Relaxed structures from a DFT study of interstitial H near the interface of pseudomorphic Al0.5Ga0.5N on GaN(0001)

They can include metastable forms and reference structures, such as a clean host or a free molecule. Learned potentials proposed many of the starting structures, and made any amorphous part.

A periodic cell (Al40Ga120HN160, charge -1), relaxed in HSE06:
321
Lattice="12.7344 0 0 0 11.0283 0 0 0 25.6158" pbc="T T T"
N 0.002 1.838 0.712
N 3.183 1.833 0.67
N 6.37 1.839 0.721
N 9.548 1.833 0.67
N 1.593 4.594 0.665
N 4.781 4.6 0.715
N 7.953 4.598 0.67
N 11.142 4.596 0.71
N 3.188 7.356 0.715
N 6.366 7.351 0.679
N 9.551 7.356 0.715
N 12.733 7.356 0.666
N 1.599 10.115 0.716
N 4.774 10.106 0.678
N 7.961 10.109 0.723
N 11.136 10.113 0.671
Ga 4.77 0.914 1.336
Ga 7.965 0.92 1.35
Ga 11.139 0.92 1.338
Ga 0.005 3.679 1.337
Ga 3.184 3.671 1.322
Ga 6.373 3.68 1.348
Ga 9.54 3.671 1.321
Ga 1.588 6.433 1.325
Ga 7.957 6.432 1.34
Ga 11.147 6.439 1.339
Ga 6.362 9.186 1.339
Ga 12.729 9.197 1.324
Ga 1.596 0.926 1.351
Ga 4.778 6.438 1.354
Ga 3.187 9.192 1.354
Ga 9.558 9.192 1.354
N 1.591 0.931 3.302
N 4.775 0.912 3.293
N 7.96 0.914 3.301
N 11.143 0.929 3.293
N 0.002 3.682 3.278
N 3.198 3.667 3.266
N 6.369 3.674 3.298
N 9.533 3.667 3.266
N 1.589 6.434 3.271
N 4.773 6.436 3.305
N 7.962 6.434 3.297
N 11.146 6.436 3.279
N 3.181 9.188 3.306
N 6.365 9.185 3.296
N 9.557 9.188 3.306
N 12.732 9.213 3.268
Ga 3.187 1.84 3.934
Ga 6.366 1.834 3.933
Ga 9.55 1.84 3.934
Ga 1.605 4.591 3.907
Ga 4.774 4.593 3.931
Ga 7.96 4.595 3.934
Ga 11.129 4.589 3.903
Ga 6.368 7.348 3.943
Ga 0.001 7.372 3.908
Ga 1.588 10.118 3.935
Ga 4.774 10.103 3.94
Ga 7.961 10.102 3.937
Ga 11.146 10.12 3.938
Ga -0.001 1.86 3.955
Ga 3.167 7.344 3.956
Ga 9.567 7.344 3.956
N 1.664 4.557 5.822
N 11.07 4.556 5.819
N 0.001 7.44 5.823
N 3.198 1.828 5.89
N 6.367 1.83 5.892
N 9.537 1.828 5.89
N 0 1.885 5.908
N 4.789 4.594 5.888
N 7.945 4.594 5.89
N 3.15 7.335 5.909
N 6.368 7.345 5.898
N 9.584 7.334 5.909
N 1.598 10.137 5.891
N 4.774 10.096 5.896
N 7.96 10.096 5.894
N 11.137 10.137 5.893
Ga 1.582 0.947 6.525
Ga 4.776 0.907 6.524
Ga 7.959 0.906 6.524
Ga 11.152 0.948 6.525
Ga 3.201 3.669 6.51
Ga 6.367 3.674 6.525
Ga 9.534 3.669 6.51
Ga 4.755 6.434 6.524
Ga 7.979 6.434 6.524
Ga 0 9.219 6.51
Ga 3.168 9.174 6.524
Ga 6.367 9.18 6.527
Ga 9.565 9.174 6.524
Ga -0.001 3.803 6.558
Ga 1.487 6.376 6.557
Ga 11.248 6.375 6.557
H 12.733 5.516 7.211
N 1.595 0.911 8.492
N 4.777 0.923 8.486
N 7.957 0.923 8.488
N 11.138 0.911 8.489
N -0.001 3.627 8.545
N 3.181 3.678 8.479
N 6.367 3.677 8.489
N 9.553 3.678 8.479
N 4.782 6.434 8.49
N 7.952 6.434 8.488
N 1.634 6.458 8.542
N 11.1 6.458 8.545
N 0 9.188 8.48
N 3.191 9.196 8.49
N 6.367 9.192 8.489
N 9.542 9.196 8.49
Ga 3.18 1.843 9.111
Ga 6.366 1.841 9.115
Ga 9.556 1.843 9.111
Ga 12.733 1.814 9.134
Ga 1.582 4.603 9.114
Ga 4.77 4.596 9.114
Ga 7.964 4.598 9.111
Ga 11.152 4.601 9.116
Ga 0.001 7.341 9.113
Ga 3.202 7.363 9.133
Ga 6.368 7.352 9.113
Ga 9.53 7.363 9.134
Ga 1.592 10.102 9.113
Ga 4.777 10.115 9.114
Ga 7.957 10.114 9.116
Ga 11.142 10.103 9.11
N 3.186 1.84 11.076
N 6.364 1.839 11.081
N 9.552 1.84 11.076
N 12.732 1.823 11.102
N 1.596 4.596 11.085
N 4.773 4.595 11.082
N 7.961 4.598 11.076
N 11.138 4.593 11.091
N 0.002 7.356 11.085
N 3.192 7.358 11.102
N 6.369 7.355 11.079
N 9.536 7.358 11.102
N 1.591 10.105 11.083
N 4.779 10.114 11.078
N 7.954 10.112 11.083
N 11.142 10.108 11.077
Ga 1.596 0.916 11.707
Ga 4.773 0.921 11.713
Ga 7.96 0.923 11.702
Ga 11.137 0.913 11.718
Ga 0.001 3.673 11.698
Ga 3.18 3.676 11.713
Ga 6.369 3.679 11.7
Ga 9.549 3.676 11.713
Ga 1.592 6.434 11.709
Ga 4.78 6.434 11.709
Ga 7.953 6.432 11.719
Ga 11.141 6.437 11.698
Ga 3.188 9.195 11.708
Ga 6.364 9.19 11.713
Ga 9.55 9.195 11.708
Ga 12.732 9.188 11.714
N 1.625 0.936 13.666
N 4.746 0.903 13.686
N 7.989 0.938 13.662
N 11.11 0.901 13.69
N 0.031 3.694 13.663
N 3.155 3.658 13.687
N 6.398 3.695 13.661
N 9.519 3.659 13.688
N 1.563 6.417 13.687
N 7.926 6.415 13.691
N 4.808 6.45 13.667
N 11.172 6.452 13.663
N 3.215 9.211 13.667
N 6.337 9.174 13.687
N 9.58 9.211 13.667
N 12.704 9.175 13.688
Ga 0.002 1.84 14.272
Al 3.184 1.838 14.263
Ga 6.37 1.841 14.274
Al 9.549 1.838 14.263
Al 1.591 4.595 14.259
Ga 4.778 4.596 14.276
Al 7.957 4.594 14.263
Ga 11.145 4.598 14.271
Al -0.001 7.352 14.259
Ga 3.186 7.354 14.273
Al 6.366 7.353 14.265
Ga 9.553 7.354 14.273
Ga 1.594 10.111 14.277
Al 4.775 10.111 14.263
Ga 7.96 10.113 14.276
Al 11.141 10.109 14.265
N 3.152 1.82 16.162
N 9.518 1.82 16.161
N 0.029 1.855 16.235
N 6.396 1.856 16.236
N 1.56 4.577 16.159
N 4.805 4.612 16.237
N 7.926 4.577 16.162
N 11.171 4.613 16.235
N 6.335 7.335 16.163
N 12.702 7.334 16.16
N 3.213 7.37 16.236
N 9.579 7.37 16.236
N 1.621 10.127 16.238
N 4.744 10.092 16.162
N 7.987 10.128 16.237
N 11.111 10.091 16.163
Al 1.597 0.923 16.796
Ga 4.767 0.915 16.801
Al 7.964 0.923 16.797
Ga 11.134 0.915 16.8
Al 0.005 3.68 16.794
Ga 3.175 3.672 16.8
Al 6.373 3.68 16.797
Ga 9.542 3.672 16.8
Ga 1.583 6.429 16.798
Al 4.781 6.437 16.796
Ga 7.95 6.429 16.8
Al 11.148 6.437 16.794
Al 3.189 9.194 16.796
Ga 6.358 9.187 16.802
Al 9.556 9.194 16.796
Ga 12.726 9.185 16.8
N 1.627 0.94 18.691
N 7.993 0.94 18.692
N 0.035 3.697 18.69
N 6.402 3.697 18.692
N 4.81 6.454 18.691
N 11.177 6.454 18.69
N 3.219 9.211 18.691
N 9.585 9.211 18.691
N 4.745 0.902 18.761
N 11.111 0.902 18.76
N 3.152 3.659 18.76
N 9.519 3.659 18.76
N 1.561 6.416 18.759
N 7.928 6.416 18.761
N 6.336 9.173 18.761
N 12.703 9.173 18.76
Ga 0.009 1.844 19.327
Al 3.179 1.836 19.328
Ga 6.376 1.844 19.33
Al 9.545 1.836 19.328
Al 1.587 4.593 19.327
Ga 4.784 4.601 19.329
Al 7.954 4.593 19.328
Ga 11.151 4.601 19.327
Al 12.729 7.35 19.327
Ga 3.192 7.358 19.328
Al 6.362 7.35 19.328
Ga 9.559 7.358 19.328
Ga 1.601 10.115 19.328
Al 4.771 10.107 19.329
Ga 7.967 10.115 19.33
Al 11.137 10.107 19.327
N 3.15 1.819 21.219
N 9.515 1.819 21.219
N 1.558 4.576 21.218
N 7.924 4.576 21.219
N 6.333 7.334 21.219
N 12.7 7.333 21.218
N 4.742 10.09 21.22
N 11.108 10.09 21.218
N 0.031 1.857 21.287
N 6.398 1.856 21.29
N 4.807 4.614 21.289
N 11.173 4.614 21.288
N 3.215 7.371 21.288
N 9.581 7.371 21.288
N 1.623 10.128 21.288
N 7.989 10.128 21.29
Al 1.598 0.923 21.858
Ga 4.766 0.913 21.861
Al 7.964 0.923 21.861
Ga 11.133 0.914 21.857
Al 0.006 3.68 21.858
Ga 3.175 3.671 21.858
Al 6.373 3.68 21.86
Ga 9.54 3.671 21.858
Ga 1.583 6.429 21.858
Al 4.782 6.438 21.86
Ga 7.949 6.429 21.859
Al 11.148 6.438 21.859
Al 3.19 9.195 21.86
Ga 6.358 9.185 21.862
Al 9.556 9.195 21.86
Ga 12.725 9.186 21.859
N 1.628 0.941 23.749
N 0.036 3.697 23.749
N 11.178 6.456 23.75
N 4.743 0.899 23.816
N 7.994 0.939 23.754
N 11.109 0.901 23.811
N 3.152 3.657 23.813
N 6.403 3.696 23.752
N 9.516 3.657 23.813
N 1.559 6.416 23.812
N 7.925 6.415 23.814
N 4.812 6.456 23.752
N 3.221 9.213 23.752
N 6.334 9.171 23.818
N 9.586 9.213 23.752
N 12.701 9.175 23.814
Ga 0.006 1.841 24.384
Al 3.181 1.835 24.393
Ga 6.373 1.842 24.389
Al 9.547 1.835 24.393
Al 1.589 4.594 24.39
Ga 4.783 4.601 24.385
Al 7.954 4.595 24.393
Ga 11.148 4.6 24.382
Ga 3.191 7.357 24.386
Al 6.364 7.35 24.399
Ga 9.556 7.357 24.386
Al 12.731 7.353 24.391
Ga 1.6 10.116 24.386
Al 4.772 10.107 24.399
Ga 7.965 10.112 24.391
Al 11.138 10.11 24.394

A periodic cell (Al80Ga240HN320, charge +1), relaxed in HSE06:
641
Lattice="12.7344 11.0283 0 -12.7344 11.0283 0 0 0 25.6158" pbc="T T T"
N 0.007 1.808 0.698
N -4.81 4.605 0.655
N 1.62 4.605 0.655
N 4.784 4.598 0.721
N 6.365 7.35 0.678
N -6.374 7.354 0.677
N -3.207 7.375 0.698
N 0.022 7.373 0.655
N 3.189 7.356 0.722
N -11.139 10.102 0.722
N -7.963 10.109 0.678
N -4.78 10.118 0.722
N -1.595 10.11 0.678
N 1.599 10.117 0.722
N 4.774 10.109 0.678
N 7.958 10.102 0.721
N 11.14 10.103 0.677
N 9.542 12.833 0.655
N -9.554 12.865 0.678
N -6.367 12.87 0.723
N -3.187 12.866 0.679
N 0.001 12.869 0.724
N 3.182 12.868 0.679
N 6.368 12.867 0.722
N -4.776 15.623 0.679
N -1.591 15.625 0.724
N 1.586 15.623 0.679
N 4.769 15.626 0.721
N -3.182 18.38 0.723
N -0.003 18.378 0.679
N 3.184 18.38 0.723
N -1.591 4.596 0.82
Ga -3.277 3.623 1.237
Ga 0.092 3.629 1.254
Ga 3.2 3.671 1.331
Ga -4.792 6.437 1.325
Ga 1.597 6.437 1.326
Ga 4.784 6.437 1.345
Ga -1.587 6.538 1.254
Ga -9.544 9.189 1.345
Ga -6.376 9.191 1.331
Ga -3.188 9.214 1.344
Ga 0.003 9.209 1.331
Ga 3.191 9.197 1.345
Ga 6.359 9.183 1.331
Ga 9.554 9.188 1.345
Ga -11.126 11.933 1.344
Ga -7.961 11.944 1.331
Ga -1.598 11.95 1.331
Ga 4.767 11.944 1.331
Ga 7.95 11.932 1.344
Ga 11.137 11.931 1.325
Ga -4.773 11.957 1.345
Ga 1.597 11.957 1.345
Ga -6.357 14.708 1.345
Ga -3.188 14.703 1.332
Ga 0.003 14.708 1.346
Ga 3.172 14.703 1.332
Ga 6.349 14.705 1.344
Ga -4.78 17.458 1.332
Ga -1.588 17.463 1.346
Ga 1.585 17.458 1.332
Ga 4.775 17.465 1.345
Ga -0.005 20.21 1.331
N -3.225 3.653 3.232
N 0.034 3.658 3.243
Ga -1.598 4.593 3.177
N -1.591 6.474 3.243
N 3.178 3.676 3.293
N -4.774 6.43 3.288
N 1.585 6.43 3.289
N 4.775 6.434 3.301
N -9.549 9.192 3.301
N -6.369 9.189 3.293
N -3.183 9.189 3.301
N -0.003 9.187 3.293
N 3.183 9.191 3.301
N 6.364 9.189 3.293
N 9.552 9.193 3.301
N -11.144 11.95 3.301
N -7.962 11.947 3.293
N -4.774 11.949 3.301
N -1.595 11.945 3.293
N 1.593 11.949 3.301
N 4.773 11.947 3.293
N 7.961 11.949 3.301
N 11.14 11.951 3.288
N -6.366 14.706 3.302
N -3.186 14.703 3.294
N 0.001 14.706 3.302
N 3.181 14.704 3.293
N 6.369 14.707 3.301
N -4.778 17.461 3.294
N -1.591 17.463 3.302
N 1.589 17.461 3.294
N 4.778 17.463 3.301
N -0.003 20.219 3.293
Ga -0.004 1.829 3.932
Ga -4.783 4.602 3.934
Ga 1.598 4.601 3.935
Ga 4.777 4.596 3.931
Ga -6.37 7.355 3.934
Ga -3.194 7.355 3.932
Ga 0.008 7.356 3.935
Ga 3.185 7.354 3.931
Ga 6.368 7.352 3.934
Ga -11.144 10.106 3.93
Ga -7.959 10.11 3.934
Ga -4.779 10.112 3.93
Ga -1.592 10.112 3.934
Ga 1.592 10.112 3.931
Ga 4.776 10.11 3.934
Ga 7.956 10.105 3.931
Ga 11.143 10.106 3.933
Ga -9.549 12.866 3.934
Ga -6.369 12.867 3.931
Ga -3.183 12.868 3.934
Ga -0.002 12.867 3.93
Ga 3.183 12.868 3.934
Ga 6.363 12.865 3.931
Ga 9.552 12.857 3.934
Ga -4.774 15.624 3.934
Ga -1.594 15.623 3.93
Ga 1.59 15.624 3.934
Ga 4.77 15.624 3.931
Ga -3.185 18.379 3.93
Ga 0 18.38 3.934
Ga 3.181 18.38 3.93
H -1.576 4.604 5.139
N -0.001 1.844 5.89
N -4.771 4.593 5.891
N 1.586 4.593 5.892
N 4.774 4.596 5.889
N -3.18 7.349 5.89
N -0.006 7.35 5.892
N 3.178 7.35 5.89
N -6.363 7.35 5.891
N 6.365 7.352 5.891
N -11.144 10.109 5.889
N -7.959 10.109 5.891
N -4.778 10.109 5.889
N -1.593 10.108 5.892
N 1.592 10.109 5.889
N 4.774 10.109 5.891
N 7.958 10.109 5.889
N 11.142 10.115 5.891
N -9.553 12.867 5.892
N -6.369 12.867 5.889
N -3.184 12.866 5.891
N -0.001 12.866 5.889
N 3.184 12.867 5.891
N 6.367 12.867 5.89
N 9.551 12.873 5.891
N -4.776 15.624 5.891
N -1.593 15.624 5.889
N 1.591 15.624 5.891
N 4.774 15.624 5.889
N -3.185 18.382 5.889
N -0.001 18.382 5.891
N 3.184 18.38 5.889
N -1.59 4.597 6.144
Ga 3.192 3.675 6.529
Ga -4.776 6.434 6.534
Ga 1.591 6.434 6.535
Ga 4.774 6.434 6.527
Ga -9.551 9.189 6.526
Ga -6.368 9.191 6.527
Ga -3.188 9.198 6.528
Ga 0.003 9.199 6.529
Ga 3.183 9.19 6.527
Ga 6.366 9.189 6.527
Ga 9.55 9.189 6.527
Ga -11.139 11.94 6.528
Ga -7.958 11.947 6.527
Ga -4.777 11.949 6.526
Ga -1.592 11.95 6.527
Ga 1.591 11.949 6.526
Ga 4.773 11.947 6.527
Ga 7.953 11.941 6.528
Ga 11.142 11.947 6.534
Ga -6.366 14.705 6.526
Ga -3.184 14.705 6.525
Ga -0.002 14.705 6.525
Ga 3.181 14.705 6.526
Ga 6.358 14.703 6.528
Ga -4.776 17.462 6.526
Ga -1.593 17.461 6.525
Ga 1.591 17.462 6.526
Ga 4.774 17.462 6.527
Ga -0.001 20.218 6.527
Ga -3.237 3.646 6.591
Ga 0.055 3.644 6.596
Ga -1.593 6.498 6.596
N -3.194 3.671 8.524
N 0.009 3.67 8.529
N 3.182 3.677 8.485
N -4.774 6.432 8.489
N -1.593 6.445 8.529
N 1.588 6.432 8.489
N 4.773 6.433 8.485
N -9.552 9.19 8.485
N -6.368 9.19 8.483
N -3.186 9.19 8.487
N 0 9.19 8.484
N 3.182 9.19 8.485
N 6.366 9.19 8.482
N 9.55 9.191 8.485
N -11.145 11.947 8.487
N -7.961 11.948 8.483
N -4.777 11.947 8.485
N -1.593 11.946 8.483
N 1.591 11.948 8.485
N 4.775 11.948 8.483
N 7.959 11.947 8.486
N 11.142 11.95 8.489
N -6.369 14.705 8.484
N -3.184 14.704 8.482
N -0.001 14.704 8.484
N 3.183 14.705 8.482
N 6.366 14.705 8.486
N -4.777 17.462 8.482
N -1.593 17.462 8.484
N 1.591 17.462 8.482
N 4.775 17.461 8.485
N -0.001 20.22 8.483
Ga 0 1.826 9.145
Ga -4.786 4.599 9.14
Ga -1.594 4.595 9.146
Ga 1.603 4.599 9.142
Ga 4.776 4.595 9.122
Ga -6.369 7.354 9.121
Ga -3.194 7.36 9.145
Ga 0.009 7.361 9.142
Ga 3.183 7.353 9.124
Ga 6.368 7.352 9.118
Ga -11.144 10.106 9.122
Ga -7.959 10.11 9.118
Ga -4.779 10.111 9.122
Ga -1.592 10.111 9.121
Ga 1.591 10.111 9.122
Ga 4.776 10.11 9.118
Ga 7.956 10.107 9.122
Ga 11.142 10.108 9.121
Ga -9.55 12.867 9.121
Ga -6.37 12.866 9.121
Ga -3.184 12.868 9.117
Ga -0.002 12.866 9.12
Ga 3.184 12.868 9.118
Ga 6.364 12.865 9.123
Ga 9.548 12.857 9.14
Ga -4.775 15.624 9.117
Ga -1.594 15.623 9.119
Ga 1.591 15.624 9.117
Ga 4.771 15.623 9.122
Ga -3.186 18.379 9.12
Ga 0 18.381 9.117
Ga 3.181 18.379 9.121
N -0.004 1.833 11.096
N -4.777 4.598 11.089
N -1.596 4.594 11.097
N 1.596 4.598 11.09
N 4.772 4.594 11.081
N -6.367 7.354 11.076
N -3.19 7.353 11.096
N 0.004 7.355 11.09
N 3.18 7.351 11.082
N 6.368 7.353 11.074
N -11.146 10.108 11.081
N -7.958 10.111 11.074
N -4.779 10.108 11.081
N -1.591 10.11 11.076
N 1.588 10.108 11.081
N 4.776 10.111 11.074
N 7.955 10.108 11.081
N 11.143 10.11 11.076
N -9.551 12.868 11.076
N -6.371 12.865 11.079
N -3.183 12.867 11.073
N -0.004 12.865 11.079
N 3.185 12.868 11.074
N 6.364 12.865 11.082
N 9.552 12.864 11.089
N -4.774 15.625 11.073
N -1.596 15.622 11.078
N 1.593 15.625 11.073
N 4.772 15.622 11.081
N -3.187 18.379 11.079
N 0.001 18.382 11.073
N 3.18 18.379 11.079
Ga -3.189 3.674 11.73
Ga 0.003 3.676 11.72
Ga 3.184 3.674 11.726
Ga -4.783 6.434 11.731
Ga -1.591 6.437 11.72
Ga 1.592 6.434 11.732
Ga 4.777 6.434 11.709
Ga -9.55 9.19 11.708
Ga -6.371 9.19 11.72
Ga -3.184 9.196 11.715
Ga -0.003 9.193 11.726
Ga 3.184 9.192 11.709
Ga 6.363 9.188 11.719
Ga 9.551 9.19 11.709
Ga -11.139 11.946 11.715
Ga -7.962 11.946 11.719
Ga -4.775 11.95 11.708
Ga -1.595 11.947 11.719
Ga 1.592 11.95 11.708
Ga 4.771 11.946 11.719
Ga 7.957 11.946 11.715
Ga 11.139 11.942 11.731
Ga -6.365 14.706 11.708
Ga -3.187 14.703 11.717
Ga 0 14.706 11.706
Ga 3.179 14.703 11.718
Ga 6.364 14.704 11.715
Ga -4.779 17.46 11.718
Ga -1.591 17.462 11.706
Ga 1.588 17.46 11.717
Ga 4.775 17.462 11.709
Ga -0.003 20.216 11.72
N -3.215 3.659 13.694
N 0.03 3.694 13.671
N 3.153 3.658 13.691
N -4.807 6.416 13.694
N 1.561 6.417 13.694
N -1.562 6.452 13.671
N 4.805 6.451 13.663
N -9.521 9.208 13.662
N -6.398 9.173 13.687
N -3.154 9.209 13.667
N -0.031 9.174 13.691
N 3.213 9.208 13.663
N 6.336 9.173 13.685
N 9.58 9.208 13.663
N -7.99 11.93 13.686
N -1.623 11.93 13.685
N 4.744 11.93 13.686
N 11.111 11.929 13.694
N -11.112 11.965 13.667
N -4.746 11.965 13.661
N 1.621 11.965 13.661
N 7.988 11.965 13.667
N -6.337 14.722 13.661
N -3.215 14.687 13.684
N 0.03 14.722 13.66
N 3.152 14.687 13.685
N 6.396 14.722 13.667
N -4.807 17.444 13.684
N 1.561 17.444 13.684
N -1.562 17.479 13.66
N 4.805 17.479 13.663
N -0.031 20.201 13.686
Ga 0.002 1.839 14.287
Al -4.779 4.595 14.273
Ga -1.59 4.597 14.288
Al 1.591 4.595 14.274
Ga 4.778 4.597 14.282
Al -6.371 7.353 14.271
Ga -3.183 7.355 14.287
Al -0.002 7.353 14.274
Ga 3.187 7.355 14.284
Al 6.366 7.351 14.267
Ga -11.141 10.109 14.282
Al -7.961 10.109 14.267
Ga -4.775 10.112 14.282
Al -1.594 10.111 14.271
Ga 1.594 10.112 14.282
Al 4.773 10.109 14.267
Ga 7.96 10.11 14.282
Al 11.14 10.107 14.271
Al -9.552 12.865 14.271
Ga -6.365 12.868 14.28
Al -3.186 12.867 14.266
Ga 0.001 12.869 14.279
Al 3.181 12.866 14.267
Ga 6.367 12.867 14.284
Al 9.548 12.865 14.273
Al -4.777 15.623 14.266
Ga -1.59 15.625 14.278
Al 1.589 15.623 14.266
Ga 4.775 15.625 14.282
Ga -3.182 18.381 14.279
Al -0.002 18.379 14.266
Ga 3.184 18.382 14.28
N 0.028 1.855 16.244
N -4.809 4.577 16.169
N -1.564 4.612 16.245
N 1.559 4.577 16.169
N 4.804 4.612 16.24
N -6.401 7.334 16.166
N -0.033 7.334 16.169
N 6.334 7.334 16.162
N -3.156 7.369 16.244
N 3.212 7.369 16.241
N -11.115 10.126 16.24
N -7.992 10.091 16.163
N -4.748 10.127 16.24
N -1.625 10.091 16.166
N 1.62 10.127 16.24
N 4.742 10.091 16.163
N 7.987 10.126 16.24
N 11.109 10.09 16.166
N -9.584 12.848 16.166
N -3.217 12.848 16.162
N 3.15 12.848 16.162
N 9.518 12.848 16.169
N -6.339 12.883 16.238
N 0.028 12.884 16.237
N 6.395 12.883 16.241
N -4.808 15.605 16.162
N -1.564 15.64 16.236
N 1.558 15.605 16.162
N 4.803 15.64 16.24
N -3.156 18.397 16.237
N -0.033 18.362 16.162
N 3.211 18.397 16.238
Ga -3.194 3.671 16.811
Al 0.005 3.679 16.807
Ga 3.175 3.671 16.808
Ga -4.786 6.429 16.809
Al -1.587 6.437 16.807
Ga 1.582 6.429 16.81
Al 4.781 6.437 16.802
Al -9.546 9.193 16.801
Ga -6.378 9.186 16.806
Al -3.18 9.195 16.804
Ga -0.01 9.187 16.808
Al 3.189 9.194 16.802
Ga 6.357 9.185 16.805
Al 9.555 9.192 16.802
Al -11.138 11.95 16.804
Ga -7.968 11.942 16.806
Ga -1.602 11.944 16.805
Ga 4.764 11.942 16.805
Al 7.963 11.95 16.804
Ga 11.133 11.941 16.809
Al -4.771 11.952 16.801
Al 1.596 11.952 16.801
Al -6.362 14.708 16.801
Ga -3.193 14.7 16.804
Al 0.004 14.708 16.8
Ga 3.172 14.699 16.805
Al 6.371 14.708 16.804
Ga -4.785 17.456 16.805
Al -1.587 17.464 16.8
Ga 1.581 17.456 16.805
Al 4.779 17.465 16.802
Ga -0.01 20.212 16.806
N 0.033 3.697 18.703
N -1.559 6.453 18.703
N 4.81 6.453 18.696
N -9.517 9.21 18.696
N -3.151 9.21 18.699
N 3.217 9.211 18.696
N 9.584 9.209 18.696
N -11.109 11.967 18.699
N -4.742 11.968 18.695
N 1.625 11.968 18.695
N 7.993 11.967 18.699
N -6.333 14.724 18.695
N 0.033 14.725 18.695
N 6.4 14.725 18.699
N -1.558 17.481 18.695
N 4.808 17.482 18.696
N -3.215 3.659 18.772
N 3.152 3.659 18.768
N -4.807 6.415 18.771
N 1.559 6.415 18.771
N -6.4 9.173 18.765
N -0.032 9.173 18.768
N 6.335 9.172 18.765
N -7.99 11.929 18.765
N -1.624 11.931 18.764
N 4.742 11.929 18.765
N 11.11 11.929 18.771
N -3.216 14.687 18.764
N 3.151 14.686 18.764
N -4.807 17.443 18.764
N 1.559 17.443 18.764
N -0.032 20.199 18.765
Ga 0.009 1.843 19.335
Al -4.782 4.592 19.335
Ga -1.584 4.6 19.338
Al 1.586 4.591 19.336
Ga 4.785 4.601 19.331
Al 6.362 7.349 19.331
Al -6.376 7.351 19.331
Ga -3.176 7.359 19.335
Al -0.007 7.35 19.336
Ga 3.194 7.359 19.331
Ga -11.135 10.112 19.331
Al -7.966 10.107 19.331
Ga -4.769 10.116 19.331
Al -1.598 10.109 19.331
Ga 1.601 10.116 19.331
Al 4.769 10.107 19.332
Ga 7.966 10.112 19.331
Al 11.136 10.103 19.331
Al -9.555 12.863 19.331
Ga -6.359 12.872 19.332
Al -3.19 12.865 19.331
Ga 0.007 12.873 19.332
Al 3.177 12.864 19.331
Ga 6.373 12.87 19.331
Al 9.544 12.863 19.335
Al -4.781 15.621 19.331
Ga -1.584 15.628 19.332
Al 1.585 15.621 19.331
Ga 4.781 15.629 19.331
Ga -3.176 18.384 19.332
Al -0.007 18.376 19.331
Ga 3.19 18.385 19.332
N -4.81 4.574 21.232
N 1.556 4.574 21.232
N -6.406 7.334 21.224
N -0.038 7.333 21.232
N 6.333 7.332 21.225
N -7.995 10.09 21.225
N -1.627 10.093 21.223
N 4.74 10.09 21.225
N 11.107 10.085 21.224
N -9.584 12.845 21.223
N -3.219 12.848 21.225
N 3.148 12.847 21.225
N 9.514 12.848 21.232
N -4.81 15.604 21.224
N 1.555 15.604 21.224
N -0.036 18.359 21.225
N 0.031 1.857 21.301
N -1.562 4.613 21.307
N 4.807 4.614 21.293
N -3.152 7.371 21.302
N 3.216 7.372 21.293
N -11.113 10.125 21.293
N -4.747 10.129 21.294
N 1.623 10.129 21.294
N 7.989 10.125 21.293
N -6.337 12.885 21.294
N 0.03 12.885 21.294
N 6.395 12.883 21.293
N -1.562 15.641 21.294
N 4.803 15.642 21.293
N -3.154 18.397 21.294
N 3.212 18.398 21.294
Ga -3.194 3.671 21.864
Al 0.004 3.679 21.868
Ga 3.18 3.668 21.855
Ga -4.791 6.431 21.851
Al -1.587 6.437 21.868
Ga 1.587 6.431 21.852
Al 4.782 6.437 21.861
Al -9.546 9.192 21.861
Ga -6.379 9.187 21.859
Al -3.18 9.2 21.857
Ga -0.01 9.192 21.855
Al 3.189 9.195 21.861
Ga 6.356 9.184 21.859
Al 9.555 9.19 21.861
Al -11.133 11.947 21.857
Ga -7.967 11.941 21.86
Ga -1.602 11.946 21.86
Ga 4.763 11.941 21.86
Al 7.958 11.947 21.857
Ga 11.132 11.935 21.851
Al -4.771 11.953 21.861
Al 1.596 11.953 21.861
Al -6.36 14.708 21.861
Ga -3.194 14.7 21.861
Al 0.004 14.709 21.862
Ga 3.171 14.699 21.859
Al 6.366 14.705 21.857
Ga -4.785 17.455 21.86
Al -1.587 17.464 21.862
Ga 1.58 17.455 21.86
Al 4.777 17.465 21.861
Ga -0.01 20.21 21.859
N -3.216 3.658 23.843
N 0.031 3.698 23.779
N 3.156 3.654 23.814
N -4.817 6.418 23.811
N 1.564 6.418 23.812
N -1.558 6.451 23.779
N 4.812 6.454 23.758
N -9.515 9.209 23.758
N -6.402 9.173 23.82
N -3.15 9.22 23.753
N -0.034 9.179 23.814
N 3.218 9.213 23.758
N 6.331 9.169 23.82
N 9.584 9.208 23.758
N -7.991 11.928 23.82
N -1.626 11.931 23.82
N 4.739 11.928 23.82
N 11.108 11.919 23.811
N -11.101 11.963 23.753
N -4.741 11.971 23.758
N 1.626 11.971 23.758
N 7.987 11.963 23.752
N -6.33 14.725 23.758
N -3.217 14.686 23.82
N 0.034 14.726 23.758
N 3.147 14.685 23.82
N 6.394 14.722 23.752
N -4.809 17.442 23.82
N 1.557 17.442 23.82
N -1.557 17.482 23.759
N 4.808 17.482 23.757
N -0.033 20.197 23.82
Ga 0.008 1.819 24.36
Al -4.798 4.601 24.372
Ga -1.588 4.598 24.393
Al 1.606 4.601 24.372
Ga 4.786 4.599 24.383
Al 6.365 7.349 24.394
Al -6.378 7.354 24.391
Ga -3.196 7.37 24.36
Al 0.011 7.364 24.372
Ga 3.195 7.36 24.382
Ga -11.136 10.106 24.383
Al -7.964 10.108 24.393
Ga -4.774 10.119 24.383
Al -1.596 10.113 24.391
Ga 1.599 10.118 24.383
Al 4.772 10.108 24.393
Ga 7.961 10.107 24.382
Al 11.138 10.099 24.391
Al 9.543 12.845 24.372
Al -9.551 12.863 24.391
Ga -6.362 12.871 24.385
Al -3.188 12.867 24.394
Ga 0.005 12.872 24.385
Al 3.179 12.866 24.394
Ga 6.368 12.868 24.382
Al -4.777 15.622 24.394
Ga -1.587 15.627 24.386
Al 1.586 15.622 24.394
Ga 4.774 15.627 24.382
Ga -3.179 18.381 24.385
Al -0.004 18.376 24.394
Ga 3.186 18.383 24.385
